Relaxed structures: P42/mnm IrO2(100) on P63/mmc Sc2O2S(0001)

4 cells of IrO2(100) on 5 of Sc2O2S(0001), with [001] along [1-100]; the film is strained by −1.4% and −3.3% in the plane and +2.9% along its normal. The learned potential PET-MAD placed the film on the substrate, for up to three pairs of terminations. DFT then relaxed up to 6 Å on each side of the interface, with the rest of the substrate held and the rest of the film rigid, and the same atoms of each slab alone.

The interface (24 Ir, 78 O, 15 S and 30 Sc atoms), relaxed in r2SCAN+rVV10:
147
Lattice="0 6.1096 0 -8.8185 -3.0548 0 0 0 46.08" pbc="T T F"
O -5.294 -1.017 7.121
O -7.058 2.037 7.121
O -3.53 2.038 7.121
O -0.003 2.038 7.121
O -1.766 5.092 7.121
Sc -7.059 -2.037 7.697
Sc -5.295 1.018 7.697
Sc -1.768 1.018 7.697
Sc -3.532 4.072 7.697
Sc -0.004 4.072 7.697
S -7.059 -0.001 9.481
S -3.531 -0.001 9.481
S -0.004 -0.001 9.481
S -5.295 3.054 9.481
S -1.768 3.054 9.481
Sc -7.058 -2.038 11.269
Sc -5.295 1.016 11.269
Sc -1.767 1.016 11.269
Sc -3.531 4.071 11.269
Sc -0.003 4.071 11.269
O -5.295 -1.019 11.784
O -7.059 2.036 11.784
O -3.532 2.036 11.784
O -0.004 2.036 11.784
O -1.768 5.091 11.784
O -7.055 -2.037 13.415
O -5.291 1.018 13.415
O -1.764 1.018 13.415
O -3.527 4.073 13.415
O 0 4.073 13.415
Sc -5.291 -1.018 13.938
Sc -7.055 2.036 13.938
Sc -3.527 2.036 13.938
Sc 0 2.036 13.938
Sc -1.764 5.091 13.938
S -7.055 0 15.731
S -3.527 0 15.731
S 0 0 15.731
S -5.291 3.055 15.731
S -1.764 3.055 15.731
Sc -5.291 -1.018 17.524
Sc -7.055 2.036 17.524
Sc -3.527 2.036 17.524
Sc 0 2.036 17.524
Sc -1.764 5.091 17.524
O -7.055 -2.037 18.047
O -5.291 1.018 18.047
O -1.764 1.018 18.047
O -3.527 4.073 18.047
O 0 4.073 18.047
O -8.803 -1.032 19.68
O -5.314 -0.994 19.66
O -7.071 2.026 19.682
O -3.525 2.008 19.669
O -1.739 5.115 19.672
Sc -7.051 -2.038 20.185
Sc -5.298 1.02 20.189
Sc -1.756 1.027 20.191
Sc -3.522 4.061 20.18
Sc -0.005 4.065 20.206
S -3.544 -0.133 21.943
S -5.344 3.09 21.852
S -1.696 3.082 21.891
S -7.089 0.025 22.146
S -8.784 3.053 22.16
O -3.507 2.106 23.647
Sc -6.879 -2.108 23.719
Sc -1.912 0.958 23.723
Sc -5.09 0.949 23.797
Sc -3.67 3.991 23.812
Sc -0.207 3.897 23.92
O -1.649 5.131 24.523
O -5.454 -0.904 24.606
O -5.852 2.518 24.662
O -1.064 2.355 24.852
O -7.651 0.749 25.409
O -7.803 -2.327 25.522
O -3.29 0.665 25.522
O -3.414 3.718 25.76
Ir -6.735 -0.803 26.317
Ir -2.332 2.215 26.42
Ir -6.793 2.276 26.367
Ir -2.393 5.258 26.417
O -5.808 0.735 27.163
O -1.396 0.675 27.18
O -5.864 3.783 27.217
O -1.431 3.745 27.25
O -8.032 -0.812 27.804
O -3.611 -0.813 27.915
O -8.034 2.209 27.857
O -3.637 2.216 27.869
Ir -4.578 0.707 28.677
Ir -0.139 0.694 28.653
Ir -0.139 3.749 28.675
Ir -4.573 3.759 28.678
O -5.479 -0.824 29.534
O -5.491 2.232 29.52
O -1.049 2.218 29.526
O -1.046 5.282 29.537
O -7.677 -2.353 30.131
O -7.671 0.697 30.136
O -3.278 0.699 30.142
O -3.27 3.75 30.134
Ir -6.771 -0.829 30.993
Ir -6.772 2.228 30.991
Ir -2.36 2.225 30.988
Ir -2.361 5.281 30.989
O -5.871 0.7 31.854
O -1.462 0.7 31.854
O -5.871 3.755 31.854
O -1.462 3.755 31.854
O -8.074 -0.827 32.439
O -3.665 -0.827 32.439
O -8.074 2.228 32.439
O -3.665 2.228 32.439
Ir -4.565 0.704 33.298
Ir -0.156 0.704 33.298
Ir -4.565 3.759 33.298
Ir -0.156 3.759 33.298
O -5.471 -0.824 34.157
O -5.471 2.231 34.157
O -1.062 2.231 34.157
O -1.062 5.286 34.157
O -7.678 -2.351 34.752
O -7.678 0.704 34.752
O -3.268 0.704 34.752
O -3.268 3.759 34.752
Ir -6.764 -0.823 35.617
Ir -6.764 2.232 35.617
Ir -2.355 2.232 35.617
Ir -2.355 5.287 35.617
O -5.811 0.705 36.438
O -1.402 0.705 36.438
O -5.811 3.76 36.438
O -1.402 3.76 36.438
O -8.058 -0.824 37.072
O -3.649 -0.824 37.072
O -8.058 2.231 37.072
O -3.649 2.231 37.072
Ir -4.6 0.704 37.936
Ir -0.191 0.704 37.936
Ir -4.6 3.759 37.936
Ir -0.191 3.759 37.936
O -5.131 -0.824 38.978
O -5.131 2.231 38.978
O -0.722 2.231 38.978
O -0.722 5.286 38.978

The strained slab of P42/mnm IrO2(100) alone (24 Ir and 48 O atoms), relaxed in r2SCAN+rVV10:
72
Lattice="0 6.1096 0 -8.8185 -3.0548 0 0 0 26.88" pbc="T T F"
O -7.498 -2.367 6.72
O -7.498 0.688 6.72
O -3.088 0.688 6.72
O -3.088 3.743 6.72
Ir -6.789 -0.841 7.644
Ir -6.789 2.214 7.644
Ir -2.38 2.214 7.644
Ir -2.38 5.269 7.644
O -5.783 0.687 8.448
O -1.374 0.687 8.449
O -5.783 3.742 8.448
O -1.374 3.742 8.448
O -7.944 -0.837 9.211
O -3.535 -0.837 9.211
O -7.944 2.217 9.211
O -3.535 2.218 9.211
Ir -4.556 0.689 9.954
Ir -0.146 0.689 9.954
Ir -4.556 3.744 9.954
Ir -0.146 3.744 9.954
O -5.48 -0.839 10.811
O -5.48 2.216 10.811
O -1.071 2.216 10.811
O -1.071 5.271 10.811
O -7.678 -2.365 11.444
O -7.678 0.69 11.444
O -3.269 0.69 11.444
O -3.269 3.745 11.444
Ir -6.76 -0.837 12.287
Ir -6.76 2.218 12.287
Ir -2.351 2.218 12.287
Ir -2.351 5.272 12.287
O -5.859 0.691 13.149
O -1.45 0.691 13.149
O -5.859 3.746 13.149
O -1.45 3.746 13.149
O -8.062 -0.836 13.734
O -3.653 -0.836 13.734
O -8.062 2.219 13.734
O -3.653 2.219 13.734
Ir -4.553 0.695 14.593
Ir -0.144 0.695 14.593
Ir -4.553 3.75 14.593
Ir -0.144 3.75 14.593
O -5.459 -0.833 15.452
O -5.459 2.222 15.452
O -1.049 2.222 15.452
O -1.049 5.276 15.452
O -7.665 -2.36 16.047
O -7.665 0.694 16.047
O -3.256 0.694 16.047
O -3.256 3.749 16.047
Ir -6.752 -0.832 16.912
Ir -6.752 2.223 16.912
Ir -2.343 2.222 16.912
Ir -2.343 5.277 16.912
O -5.799 0.696 17.733
O -1.39 0.696 17.733
O -5.799 3.75 17.733
O -1.39 3.75 17.733
O -8.046 -0.834 18.367
O -3.637 -0.834 18.367
O -8.046 2.221 18.367
O -3.637 2.221 18.367
Ir -4.588 0.695 19.231
Ir -0.179 0.695 19.231
Ir -4.588 3.749 19.231
Ir -0.179 3.749 19.231
O -5.119 -0.833 20.273
O -5.119 2.222 20.273
O -0.709 2.222 20.273
O -0.709 5.277 20.273
